Relaxed structures: R3m BaTiO3(11-20) on I41/amd CaCrO4(101)

3 cells of BaTiO3(11-20) on 2 of CaCrO4(101), with [2-201] along [010]; the film is strained by +4.2% and −2.7% in the plane and +0.5% along its normal. The learned potential PET-MAD placed the film on the substrate, for up to three pairs of terminations. DFT then relaxed up to 6 Å on each side of the interface, with the rest of the substrate held and the rest of the film rigid, and the same atoms of each slab alone.

The interface (21 Ba, 16 Ca, 16 Cr, 127 O and 21 Ti atoms), relaxed in r2SCAN+rVV10:
201
Lattice="-4.3511 5.7582 0 -7.6205 -5.7582 0 0 0 53.76" pbc="T T F"
O -7.112 -0.846 6.844
O -1.126 -0.846 6.844
Cr -6.838 -0.643 8.377
Cr -0.852 -0.643 8.377
O -7.182 -5.421 8.57
O -5.548 0.337 8.57
O -6.584 -2.123 9.145
O -8.195 -0.001 9.147
O -2.209 -0.001 9.147
O -4.95 3.635 9.145
Ca -9.92 1.549 9.551
Ca -3.934 1.549 9.551
Ca -8.356 -1.79 10.771
Ca -2.37 -1.79 10.771
O -7.362 -3.927 11.172
O -10.138 -0.254 11.174
O -4.152 -0.254 11.174
O -5.727 1.831 11.172
O -4.326 -3.268 11.44
O -2.691 2.49 11.44
O -6.759 -0.587 11.853
Cr -11.439 0.401 11.917
Cr -5.453 0.401 11.917
O -5.124 5.171 11.853
Cr -4.09 -3.091 13.063
Cr -2.456 2.668 13.063
O -8.774 -2.105 13.18
O -2.788 -2.105 13.18
O -6.806 -5.142 13.507
O -5.171 0.616 13.507
O -5.392 -2.433 13.831
O -8.164 1.236 13.831
O -2.178 1.236 13.831
O -3.757 3.325 13.831
Ca -7.067 -0.817 14.25
Ca -1.082 -0.817 14.25
Ca -5.709 -4.314 15.432
Ca -4.075 1.444 15.432
O -7.385 -2.699 15.851
O -8.964 -0.609 15.851
O -2.978 -0.609 15.851
O -5.75 3.06 15.851
O -7.606 -5.747 16.175
O -5.971 0.011 16.175
O -4.033 -3.048 16.519
O -2.399 2.711 16.519
Cr -8.702 -2.053 16.614
Cr -2.716 -2.053 16.614
Cr -7.344 -5.549 17.796
Cr -5.709 0.209 17.796
O -6.027 -4.554 17.89
O -4.392 1.204 17.89
O -8.44 -1.855 18.234
O -2.455 -1.855 18.234
O -5.447 -1.234 18.558
O -7.026 0.855 18.558
O -1.04 0.855 18.558
O -3.813 4.524 18.558
Ca -4.351 -3.288 18.977
Ca -2.716 2.47 18.977
Ca -7.344 -1.026 20.159
Ca -1.358 -1.026 20.159
O -6.248 -3.08 20.578
O -9.02 0.589 20.578
O -3.034 0.589 20.578
O -4.613 2.679 20.578
O -9.241 -2.459 20.902
O -3.255 -2.459 20.902
O -7.281 -5.48 21.18
O -5.644 0.26 21.202
Cr -5.966 -4.503 21.331
Cr -4.336 1.243 21.34
Cr -8.992 -2.286 22.5
Cr -3.006 -2.236 22.513
O -7.602 -1.386 22.582
O -1.744 -1.195 22.558
O -5.743 -4.303 22.944
O -4.121 1.369 22.971
O -10.259 -1.505 23.124
O -8.851 -3.753 23.212
O -4.293 -1.613 23.334
O -6.992 2.136 23.304
Ca -7.613 -5.742 23.469
Ca -6.072 -0.068 23.546
O -4.589 3.767 24.862
O -7.936 0.198 25.013
Ca -3.047 1.976 25.122
Ca -8.694 2.424 25.23
O -1.442 0.292 25.269
O -9.114 -2.159 25.474
O -6.351 -1.865 25.498
Cr -7.851 -1.226 25.839
Cr -5.542 4.569 25.914
O -2.625 -1.941 26.118
O -4.045 1.59 27.191
O -4.722 4.718 27.334
O -8.024 -0.893 27.428
O -8.485 1.922 27.428
O -7.981 -3.884 27.524
Ba -10.097 -2.349 28.641
Ba -6.154 -2.373 28.742
O -6.146 0.429 28.746
Ti -8.449 0.689 28.749
Ti -8.045 -5.091 28.764
O -2.278 0.316 28.845
O -10.253 0.37 28.816
Ti -4.302 0.679 28.752
Ba -6.492 3.303 28.824
O -4.167 -1.085 30.099
O -4.313 1.938 30.06
O -8.004 -3.882 30.206
O -8.16 -1.051 30.167
O -8.356 1.856 30.174
O -4.511 4.687 30.198
O -10.067 -2.457 31.576
O -6.059 -2.455 31.557
Ti -8.2 -2.277 31.552
Ti -4.196 -2.278 31.566
Ba -10.305 0.519 31.597
Ba -6.305 0.506 31.567
Ba -2.31 0.514 31.589
O -6.424 3.283 31.57
Ti -4.534 3.501 31.58
O -4.19 -1.022 32.932
O -7.998 -3.909 33.04
O -8.177 -1.023 32.953
O -4.365 1.832 33.013
O -8.361 1.857 33.028
O -4.555 4.735 32.97
Ti -7.862 -5.144 34.411
Ba -10.08 -2.349 34.41
Ba -6.089 -2.349 34.41
O -10.338 0.435 34.413
O -6.347 0.435 34.413
O -2.357 0.436 34.413
Ti -8.222 0.614 34.411
Ti -4.232 0.614 34.411
Ba -6.45 3.409 34.41
O -8.027 -3.909 35.802
O -8.388 1.849 35.802
O -4.397 1.849 35.802
O -8.205 -1.031 35.866
O -4.215 -1.031 35.866
O -4.576 4.728 35.866
O -6.167 -2.444 37.255
Ti -8.042 -2.265 37.253
Ti -4.051 -2.265 37.253
Ba -10.26 0.53 37.252
Ba -6.269 0.53 37.252
Ba -2.279 0.53 37.252
O -6.528 3.315 37.255
O -2.537 3.315 37.255
Ti -4.412 3.493 37.253
O -8.207 -1.03 38.643
O -4.217 -1.03 38.643
O -4.577 4.728 38.643
O -8.025 -3.91 38.708
O -8.386 1.849 38.708
O -4.395 1.849 38.708
Ti -7.862 -5.144 40.094
Ba -10.08 -2.349 40.094
Ba -6.089 -2.349 40.094
O -10.338 0.435 40.096
O -6.347 0.435 40.096
O -2.357 0.436 40.096
Ti -8.222 0.614 40.094
Ti -4.232 0.614 40.094
Ba -6.45 3.409 40.094
O -8.027 -3.909 41.485
O -8.205 -1.031 41.549
O -4.215 -1.031 41.549
O -8.388 1.849 41.485
O -4.397 1.849 41.485
O -4.576 4.728 41.549
Ba -10.318 0.505 42.901
Ba -6.327 0.505 42.901
Ba -2.337 0.505 42.901
O -10.076 -2.449 42.957
O -6.085 -2.449 42.957
Ti -8.205 -2.269 42.959
Ti -4.215 -2.269 42.959
O -6.446 3.309 42.957
Ti -4.575 3.489 42.959
O -8.011 -3.904 44.274
O -8.371 1.854 44.274
O -4.381 1.854 44.274
O -8.164 -1.105 44.402
O -4.174 -1.105 44.402
O -4.534 4.653 44.402
Ti -8.019 -5.015 45.7
Ti -8.38 0.743 45.7
Ti -4.389 0.743 45.7
O -10.269 0.33 45.783
O -6.278 0.33 45.783
O -2.288 0.33 45.783
Ba -10.088 -2.379 45.861
Ba -6.097 -2.379 45.861
Ba -6.458 3.379 45.861
O -7.996 -3.794 46.929
O -8.356 1.965 46.929
O -4.366 1.965 46.929

The strained slab of R3m BaTiO3(11-20) alone (21 Ba, 63 O and 21 Ti atoms), relaxed in r2SCAN+rVV10:
105
Lattice="-4.3511 5.7582 0 -7.6205 -5.7582 0 0 0 33.6" pbc="T T F"
O -7.955 -3.875 7.132
O -8.315 1.883 7.132
O -4.325 1.881 7.132
Ba -10.058 -2.463 8.187
Ba -6.067 -2.462 8.189
Ba -6.428 3.296 8.189
O -10.232 0.261 8.291
O -6.242 0.261 8.292
O -2.25 0.261 8.292
Ti -7.985 -5.097 8.362
Ti -8.346 0.661 8.362
Ti -4.355 0.66 8.363
O -8.131 -1.184 9.637
O -4.139 -1.183 9.637
O -4.5 4.575 9.637
O -7.976 -3.981 9.788
O -8.337 1.777 9.788
O -4.346 1.777 9.788
O -10.04 -2.528 11.091
O -6.049 -2.528 11.091
Ti -8.176 -2.342 11.089
Ti -4.185 -2.342 11.089
Ba -10.288 0.431 11.148
Ba -6.297 0.431 11.148
Ba -2.306 0.431 11.148
O -6.41 3.23 11.091
Ti -4.546 3.416 11.089
O -8.171 -1.085 12.474
O -4.18 -1.085 12.474
O -4.541 4.673 12.474
O -7.985 -3.974 12.586
O -8.345 1.784 12.586
O -4.355 1.784 12.586
Ti -7.849 -5.213 13.957
Ba -10.067 -2.418 13.957
Ba -6.077 -2.418 13.957
O -10.325 0.366 13.959
O -6.335 0.366 13.959
O -2.344 0.366 13.959
Ti -8.21 0.545 13.957
Ti -4.219 0.545 13.957
Ba -6.437 3.34 13.957
O -8.015 -3.979 15.348
O -8.375 1.78 15.348
O -4.385 1.78 15.348
O -8.193 -1.1 15.412
O -4.202 -1.1 15.412
O -4.563 4.659 15.412
O -6.155 -2.513 16.801
Ti -8.029 -2.334 16.799
Ti -4.039 -2.334 16.799
Ba -10.247 0.461 16.798
Ba -6.257 0.461 16.798
Ba -2.266 0.461 16.798
O -6.515 3.245 16.801
O -2.525 3.245 16.801
Ti -4.399 3.424 16.799
O -8.195 -1.099 18.189
O -4.204 -1.099 18.189
O -4.565 4.659 18.189
O -8.013 -3.979 18.254
O -8.373 1.779 18.254
O -4.383 1.779 18.254
Ti -7.849 -5.213 19.641
Ba -10.067 -2.418 19.64
Ba -6.077 -2.418 19.64
O -10.325 0.366 19.642
O -6.335 0.366 19.642
O -2.344 0.366 19.642
Ti -8.21 0.545 19.641
Ti -4.219 0.545 19.641
Ba -6.437 3.34 19.64
O -8.015 -3.979 21.031
O -8.375 1.78 21.031
O -4.385 1.78 21.031
O -8.193 -1.1 21.096
O -4.202 -1.1 21.096
O -4.563 4.659 21.096
Ba -10.305 0.436 22.447
Ba -6.315 0.436 22.447
Ba -2.324 0.436 22.447
O -10.063 -2.519 22.503
O -6.073 -2.519 22.503
Ti -8.193 -2.338 22.506
Ti -4.202 -2.338 22.506
O -6.433 3.24 22.503
Ti -4.563 3.42 22.506
O -7.998 -3.973 23.82
O -8.359 1.785 23.82
O -4.368 1.785 23.82
O -8.152 -1.175 23.948
O -4.161 -1.175 23.948
O -4.522 4.584 23.948
Ti -8.007 -5.085 25.246
Ti -8.367 0.674 25.246
Ti -4.377 0.674 25.246
O -10.256 0.261 25.329
O -6.266 0.261 25.329
O -2.275 0.261 25.329
Ba -10.075 -2.448 25.407
Ba -6.085 -2.448 25.407
Ba -6.445 3.31 25.407
O -7.983 -3.863 26.475
O -8.344 1.895 26.475
O -4.353 1.895 26.475

The interface (21 Ba, 16 Ca, 16 Cr, 127 O and 21 Ti atoms), relaxed in r2SCAN+rVV10:
201
Lattice="-4.3511 5.7582 0 -7.6205 -5.7582 0 0 0 51.84" pbc="T T F"
Ca -6.788 -5.125 6.792
O -8.465 -3.543 6.767
O -10.089 -1.422 6.761
O -4.103 -1.422 6.761
Ca -5.153 0.633 6.792
O -6.831 2.215 6.767
O -7.006 -0.758 7.283
O -1.021 -0.758 7.283
O -9.422 1.915 7.43
O -3.437 1.915 7.43
Cr -9.739 -2.834 7.498
Cr -3.754 -2.834 7.498
Cr -6.796 -0.61 8.877
Cr -0.81 -0.61 8.877
O -7.109 -5.372 9.012
O -5.474 0.386 9.012
O -9.481 -2.631 9.11
O -3.495 -2.631 9.11
O -6.542 -2.061 9.595
O -8.116 0.032 9.604
O -2.13 0.032 9.604
O -4.907 3.697 9.595
Ca -5.394 -4.075 9.985
Ca -3.759 1.683 9.985
Ca -8.446 -1.857 11.161
Ca -2.46 -1.857 11.161
O -7.329 -3.897 11.592
O -10.102 -0.228 11.592
O -4.116 -0.228 11.592
O -5.695 1.861 11.592
O -4.336 -3.277 11.916
O -2.702 2.482 11.916
O -6.75 -0.577 12.26
O -0.764 -0.577 12.26
Cr -7.067 -5.34 12.355
Cr -5.433 0.418 12.355
Cr -4.075 -3.079 13.536
Cr -2.44 2.679 13.536
O -8.743 -2.084 13.631
O -2.758 -2.084 13.631
O -6.806 -5.142 13.975
O -5.171 0.616 13.975
O -5.392 -2.433 14.299
O -8.164 1.236 14.299
O -2.178 1.236 14.299
O -3.757 3.325 14.299
Ca -7.067 -0.817 14.718
Ca -1.082 -0.817 14.718
Ca -5.709 -4.314 15.9
Ca -4.075 1.444 15.9
O -7.385 -2.699 16.319
O -8.964 -0.609 16.319
O -2.978 -0.609 16.319
O -5.75 3.06 16.319
O -7.606 -5.747 16.643
O -5.971 0.011 16.643
O -4.033 -3.048 16.987
O -2.399 2.711 16.987
Cr -8.702 -2.053 17.082
Cr -2.716 -2.053 17.082
Cr -7.344 -5.549 18.264
Cr -5.709 0.209 18.264
O -6.027 -4.554 18.359
O -4.392 1.204 18.359
O -8.44 -1.855 18.703
O -2.455 -1.855 18.703
O -5.447 -1.234 19.027
O -7.026 0.855 19.027
O -1.04 0.855 19.027
O -3.813 4.524 19.027
Ca -4.363 -3.275 19.445
Ca -2.695 2.477 19.453
Ca -7.429 -1.023 20.615
Ca -5.673 4.718 20.64
O -9.085 0.595 20.925
O -6.315 -3.063 21.046
O -2.96 0.6 21.005
O -4.588 2.646 21.011
O -3.3 -2.424 21.407
O -5.57 0.168 21.501
O -9.371 -2.593 21.657
Cr -4.301 1.2 21.72
Cr -5.995 -4.514 21.769
O -11.652 0.223 21.786
Cr -7.277 3.369 23
O -7.891 -1.075 23.136
O -5.934 4.307 23.105
Cr -9 -2.3 23.224
O -4.118 1.302 23.337
O -9.921 1.464 23.297
O -6.941 1.891 23.592
Ca -5.878 -0.282 23.713
O -4.137 -1.793 23.949
O -8.288 -3.572 23.953
O -10.304 -1.882 24.156
Ca -4.323 5.664 24.155
O -1.897 0.228 25.6
O -6.078 0.465 25.754
O -10.354 0.591 25.751
Ba -8.285 1.987 26.035
Ba -4.031 1.921 26.153
O -4.352 4.512 26.802
Ba -7.982 -3.711 26.867
O -8.098 -0.978 26.88
O -4.088 -0.991 26.913
Ti -2.224 -0.799 27.01
Ti -10.193 -0.688 26.987
Ti -6.206 -0.706 27.122
O -6.388 3.237 28.121
O -9.975 -2.502 28.215
O -6.003 -2.466 28.162
O -2.153 0.454 28.31
O -10.25 0.425 28.396
O -6.21 0.422 28.463
Ti -6.449 2.105 29.591
Ti -2.465 2.086 29.649
O -7.881 -3.841 29.667
Ti -6.034 -3.668 29.651
Ba -4.153 -0.886 29.749
O -8.285 1.915 29.685
O -4.281 1.905 29.681
Ba -4.523 4.841 29.731
Ba -8.194 -0.877 29.768
O -10.043 -2.411 31.046
O -6.036 -2.41 31.03
O -6.408 3.352 31.006
O -2.224 0.456 31.149
O -10.213 0.466 31.163
O -6.225 0.452 31.175
Ba -7.945 -3.743 32.528
O -8.203 -0.958 32.53
O -4.213 -0.958 32.53
Ti -10.078 -0.779 32.529
Ti -6.088 -0.779 32.529
Ti -2.097 -0.779 32.529
Ba -8.306 2.016 32.528
Ba -4.315 2.016 32.528
O -4.574 4.8 32.53
O -10.244 0.456 33.919
O -6.253 0.456 33.919
O -2.263 0.456 33.919
O -10.062 -2.424 33.983
O -6.071 -2.424 33.983
O -6.432 3.334 33.983
O -8.023 -3.837 35.372
Ti -5.907 -3.658 35.37
Ba -8.125 -0.864 35.369
Ba -4.135 -0.864 35.369
O -8.384 1.921 35.372
O -4.393 1.921 35.372
Ti -6.268 2.1 35.37
Ti -2.277 2.1 35.37
Ba -4.495 4.895 35.369
O -10.063 -2.423 36.76
O -6.073 -2.423 36.76
O -10.242 0.455 36.825
O -6.251 0.455 36.825
O -2.261 0.455 36.825
O -6.433 3.335 36.76
Ba -7.945 -3.743 38.211
O -8.203 -0.958 38.213
O -4.213 -0.958 38.213
Ti -10.078 -0.779 38.212
Ti -6.088 -0.779 38.212
Ti -2.097 -0.779 38.212
Ba -8.306 2.016 38.211
Ba -4.315 2.016 38.211
O -4.574 4.8 38.213
O -10.244 0.456 39.602
O -6.253 0.456 39.602
O -2.263 0.456 39.602
O -10.062 -2.424 39.667
O -6.071 -2.424 39.667
O -6.432 3.334 39.667
Ba -8.183 -0.888 41.018
Ba -4.192 -0.888 41.018
Ba -4.553 4.87 41.018
O -7.941 -3.843 41.074
Ti -6.071 -3.662 41.077
O -8.302 1.915 41.074
O -4.311 1.915 41.074
Ti -6.431 2.096 41.077
Ti -2.441 2.096 41.077
O -10.227 0.461 42.391
O -6.237 0.461 42.391
O -2.246 0.461 42.391
O -10.02 -2.499 42.519
O -6.03 -2.499 42.519
O -6.39 3.26 42.519
Ti -10.236 -0.651 43.817
Ti -6.245 -0.651 43.817
Ti -2.255 -0.651 43.817
O -8.134 -1.063 43.9
O -4.144 -1.063 43.9
O -4.504 4.695 43.9
Ba -7.953 -3.773 43.978
Ba -8.314 1.986 43.978
Ba -4.323 1.986 43.978
O -10.212 0.571 45.046
O -6.222 0.571 45.046
O -2.231 0.571 45.046
